Relaxed structures: C2/c ZnSiO3(110) on Fm-3m Ar(111)

2 cells of ZnSiO3(110) on 6 of Ar(111), with [1-12] along [10-1]; the film is strained by +3.9% and −1.4% in the plane and −0.9% along its normal. The learned potential PET-MAD placed the film on the substrate, for up to three pairs of terminations. DFT then relaxed up to 6 Å on each side of the interface, with the rest of the substrate held and the rest of the film rigid, and the same atoms of each slab alone.

The interface (42 Ar, 72 O, 24 Si and 24 Zn atoms), relaxed in r2SCAN+rVV10:
162
Lattice="-7.3206 0 0 1.8302 -9.5098 0 0 0 53.76" pbc="T T F"
Ar -3.694 -6.353 6.836
Ar -0.034 -6.353 6.836
Ar -5.524 -3.183 6.836
Ar -1.864 -3.183 6.836
Ar -3.694 -0.013 6.836
Ar -0.034 -0.013 6.836
Ar -3.703 -8.472 9.925
Ar -0.042 -8.472 9.925
Ar -5.533 -5.302 9.925
Ar -1.873 -5.302 9.925
Ar -3.703 -2.132 9.925
Ar -0.042 -2.132 9.925
Ar -5.49 -7.396 13.065
Ar -1.83 -7.396 13.065
Ar -3.66 -4.227 13.065
Ar 0 -4.227 13.065
Ar -5.49 -1.057 13.065
Ar -1.83 -1.057 13.065
Ar -3.66 -6.34 16.053
Ar 0 -6.34 16.053
Ar -5.49 -3.17 16.053
Ar -1.83 -3.17 16.053
Ar -3.66 0 16.053
Ar 0 0 16.053
Ar -3.66 -8.453 19.042
Ar 0 -8.453 19.042
Ar -5.49 -5.283 19.042
Ar -1.83 -5.283 19.042
Ar -3.66 -2.113 19.042
Ar 0 -2.113 19.042
Ar -5.058 -7.494 22.201
Ar -3.213 -4.327 22.211
Ar -1.383 -7.51 22.274
Ar 0.429 -4.306 22.303
Ar -5.004 -1.187 22.265
Ar -1.305 -1.132 22.531
Ar -4.96 -5.512 25.248
Ar -3.18 -8.711 25.305
Ar -1.292 -5.536 25.396
Ar -3.083 -2.421 25.406
Ar 0.512 -8.687 26.108
Ar -6.721 -2.311 26.511
O 0.911 -5.59 28.168
O -3.659 -0.827 28.168
O -4.236 -8.839 28.646
O -1.497 -4.093 28.649
Zn -5.333 -7.044 28.791
Zn -2.586 -2.286 28.787
Si -0.105 -4.841 29.132
Si -4.678 -0.081 29.131
O 0.62 -8.18 29.609
O -3.962 -3.421 29.594
Zn -2.863 -5.03 29.713
Zn -0.115 -0.282 29.7
O -2.043 -8.478 30.058
O -0.858 -6.033 30.112
O 0.7 -3.723 30.054
O -5.438 -1.275 30.106
O -4.267 -6.234 30.288
O -1.52 -1.482 30.283
Si -0.669 -7.664 30.418
Si -5.248 -2.907 30.411
Si -4.185 -6.67 31.848
Si -1.44 -1.915 31.845
O -4.33 -8.309 31.918
O -1.587 -3.555 31.915
O -0.459 -7.91 32.006
O -5.033 -3.154 31.999
O -2.72 -6.048 32.279
O 0.024 -1.293 32.278
Zn -1.686 -9.08 32.87
O -5.274 -6.088 32.912
Zn -6.259 -4.324 32.868
O -2.53 -1.334 32.908
Si -1.942 -4.78 32.963
Si -6.518 -0.026 32.963
O -0.505 -5.259 33.513
O -5.082 -0.507 33.513
Zn 0.397 -7.091 33.667
Zn -4.179 -2.336 33.667
O 1.612 -8.954 34.088
O -2.963 -4.199 34.088
O -1.011 -8.277 34.604
O -5.586 -3.522 34.604
Zn -4.374 -5.384 35.023
Zn -1.629 -0.629 35.023
O -3.46 -7.23 35.226
O -0.715 -2.475 35.226
O -6.039 -6.422 35.664
O -3.294 -1.668 35.664
Zn -5.052 -8.168 35.824
Si -2.019 -7.725 35.762
Zn -2.307 -3.413 35.824
Si -6.594 -2.97 35.762
O -1.237 -6.461 36.465
O -5.813 -1.706 36.465
O 0.964 -9.273 36.743
O -3.611 -4.518 36.743
O -2.352 -8.989 36.771
Si 0.264 -5.874 36.814
O 0.393 -4.234 36.771
Si -4.312 -1.119 36.814
Si -3.307 -5.047 38.241
Si -0.562 -0.292 38.241
O -3.436 -6.687 38.285
O 0.566 -6.402 38.312
O -0.69 -1.932 38.285
O -4.009 -1.648 38.312
O -4.551 -9.214 38.59
O -1.806 -4.46 38.59
Zn -0.736 -7.509 39.232
Zn -5.311 -2.754 39.232
Si -3.771 -7.95 39.294
Si -1.025 -3.195 39.294
O 0.252 -9.254 39.393
O -4.323 -4.499 39.393
O -2.329 -8.447 39.829
O 0.416 -3.692 39.829
Zn -5.993 -5.537 40.032
Zn -3.248 -0.782 40.032
O -4.778 -7.4 40.453
O -2.032 -2.645 40.453
O -0.08 -6.723 40.969
O -4.655 -1.968 40.969
Zn 1.132 -8.585 41.387
Zn -3.444 -3.83 41.387
O -2.529 -5.676 41.59
O -7.105 -0.921 41.59
Si -1.084 -6.147 42.112
O -5.087 -4.841 42.131
Si -5.659 -1.392 42.112
O -2.342 -0.086 42.131
Zn -4.104 -6.606 42.2
Zn -1.359 -1.851 42.2
O -0.307 -4.868 42.776
O -4.882 -0.113 42.776
O -5.337 -7.77 43.059
O -2.592 -3.015 43.059
Si -1.585 -9.013 43.209
O -1.411 -7.376 43.163
Si -6.16 -4.258 43.209
O -5.986 -2.621 43.163
Si -5.114 -8.03 44.644
Si -2.369 -3.276 44.644
O -1.505 -9.466 44.763
O -6.081 -4.711 44.763
O -2.184 -4.907 44.94
O -6.759 -0.152 44.94
O -3.737 -7.22 44.999
O -0.991 -2.465 44.999
Zn -0.167 -5.905 45.356
Zn -4.743 -1.15 45.356
O 0.93 -7.514 45.472
O -3.646 -2.759 45.472
Si -2.931 -6.1 45.922
Si -0.186 -1.345 45.922
Zn -0.447 -8.664 46.25
Zn -5.022 -3.909 46.25
O -1.54 -6.844 46.408
O -6.116 -2.089 46.408
O -3.95 -5.359 46.885
O -1.204 -0.604 46.885

The strained slab of C2/c ZnSiO3(110) alone (72 O, 24 Si and 24 Zn atoms), relaxed in r2SCAN+rVV10:
120
Lattice="-7.3206 0 0 1.8302 -9.5098 0 0 0 32" pbc="T T F"
O 0.931 -5.597 6.639
O -3.645 -0.842 6.639
O -4.221 -8.849 7.12
O -1.476 -4.094 7.12
Zn -5.316 -7.046 7.276
Zn -2.571 -2.291 7.276
Si -0.087 -4.846 7.599
Si -4.662 -0.091 7.599
O 0.635 -8.186 8.081
O -3.941 -3.431 8.081
Zn -2.838 -5.036 8.193
Zn -0.092 -0.281 8.194
O -2.027 -8.486 8.525
O 0.718 -3.731 8.525
O -0.846 -6.039 8.579
O -5.421 -1.285 8.579
O -4.249 -6.238 8.762
O -1.504 -1.483 8.762
Si -0.656 -7.67 8.888
Si -5.232 -2.916 8.888
Si -4.174 -6.675 10.322
Si -1.429 -1.92 10.322
O -4.322 -8.316 10.389
O -1.577 -3.561 10.389
O -0.448 -7.914 10.476
O -5.024 -3.159 10.476
O -2.708 -6.054 10.753
O 0.036 -1.299 10.754
Zn -1.675 -9.084 11.341
Zn -6.25 -4.329 11.341
O -5.265 -6.094 11.383
Si -1.933 -4.785 11.438
O -2.519 -1.339 11.383
Si -6.508 -0.03 11.438
O -0.496 -5.264 11.986
O -5.071 -0.509 11.986
Zn 0.405 -7.096 12.14
Zn -4.171 -2.341 12.14
O 1.62 -8.959 12.561
O -2.955 -4.204 12.561
O -1.003 -8.282 13.077
O -5.578 -3.527 13.077
Zn -4.366 -5.389 13.496
Zn -1.621 -0.634 13.496
O -3.452 -7.235 13.699
O -0.707 -2.48 13.699
O -6.031 -6.427 14.137
O -3.286 -1.672 14.137
Si -2.011 -7.73 14.235
Si -6.586 -2.975 14.235
Zn -5.044 -8.173 14.297
Zn -2.299 -3.418 14.297
O -1.229 -6.466 14.938
O -5.805 -1.711 14.938
O 0.972 -9.278 15.217
O -2.344 -8.993 15.245
O -3.603 -4.523 15.217
O 0.401 -4.239 15.245
Si 0.272 -5.879 15.287
Si -4.304 -1.124 15.287
Si -3.299 -5.052 16.714
Si -0.554 -0.297 16.714
O -3.428 -6.692 16.758
O 0.574 -6.407 16.785
O -0.682 -1.937 16.758
O -4.001 -1.653 16.785
O -4.543 -9.219 17.063
O -1.798 -4.465 17.063
Zn -0.728 -7.514 17.705
Zn -5.303 -2.759 17.705
Si -3.763 -7.955 17.767
Si -1.018 -3.2 17.767
O 0.26 -9.259 17.866
O -4.315 -4.504 17.866
O -2.321 -8.452 18.302
O 0.424 -3.697 18.302
Zn -5.985 -5.542 18.505
Zn -3.24 -0.787 18.505
O -4.77 -7.405 18.926
O -2.025 -2.65 18.926
O -0.072 -6.728 19.442
O -4.648 -1.973 19.442
Zn 1.14 -8.59 19.86
Zn -3.436 -3.835 19.86
O -2.521 -5.68 20.064
O -7.097 -0.926 20.064
Si -1.076 -6.152 20.585
O -5.079 -4.846 20.604
Si -5.651 -1.397 20.585
O -2.334 -0.091 20.604
Zn -4.097 -6.611 20.673
Zn -1.351 -1.856 20.673
O -0.299 -4.872 21.249
O -4.874 -0.118 21.249
O -5.329 -7.775 21.532
O -2.584 -3.02 21.532
O -1.403 -7.381 21.636
O -5.978 -2.626 21.636
Si -1.577 -9.018 21.682
Si -6.152 -4.263 21.682
Si -5.106 -8.035 23.117
Si -2.361 -3.28 23.117
O -1.498 -9.471 23.236
O -6.073 -4.716 23.236
O -2.176 -4.912 23.413
O -6.751 -0.157 23.413
O -3.729 -7.225 23.472
O -0.984 -2.47 23.472
Zn -0.16 -5.91 23.829
Zn -4.735 -1.155 23.829
O 0.938 -7.519 23.945
O -3.638 -2.764 23.945
Si -2.923 -6.105 24.395
Si -0.178 -1.35 24.395
Zn -0.439 -8.668 24.723
Zn -5.014 -3.914 24.723
O -1.532 -6.849 24.881
O -6.108 -2.094 24.881
O -3.942 -5.364 25.358
O -1.197 -0.609 25.358
